Relaxed crystal structures

Bi2AsSe (R-3m), relaxed in r2SCAN+rVV10:
{"group": "R-3m", "cell": {"a": 4.084, "c": 22.538}, "sites": [["Bi", "6c", 0, 0, 0.2536], ["As", "3a", 0, 0, 0], ["Se", "3b", 0, 0, 0.5]]}

Sb2AsSe (R-3m), relaxed in r2SCAN+rVV10:
{"group": "R-3m", "cell": {"a": 4.083, "c": 20.849}, "sites": [["Sb", "6c", 0, 0, 0.2539], ["As", "3a", 0, 0, 0], ["Se", "3b", 0, 0, 0.5]]}

Bi2AsTe (R-3m), relaxed in r2SCAN+rVV10:
{"group": "R-3m", "cell": {"a": 4.2, "c": 23.172}, "sites": [["Bi", "6c", 0, 0, 0.2579], ["As", "3a", 0, 0, 0], ["Te", "3b", 0, 0, 0.5]]}

Bi2SbSe (R-3m), relaxed in r2SCAN+rVV10:
{"group": "R-3m", "cell": {"a": 4.519, "c": 20.105}, "sites": [["Bi", "6c", 0, 0, 0.2476], ["Sb", "3a", 0, 0, 0], ["Se", "3b", 0, 0, 0.5]]}

Bi2AsS (R-3m), relaxed in r2SCAN+rVV10:
{"group": "R-3m", "cell": {"a": 4.014, "c": 22.193}, "sites": [["Bi", "6c", 0, 0, 0.2511], ["As", "3a", 0, 0, 0], ["S", "3b", 0, 0, 0.5]]}

SnBi2Se (R-3m), relaxed in r2SCAN+rVV10:
{"group": "R-3m", "cell": {"a": 4.39, "c": 21.119}, "sites": [["Bi", "6c", 0, 0, 0.2512], ["Sn", "3a", 0, 0, 0], ["Se", "3b", 0, 0, 0.5]]}
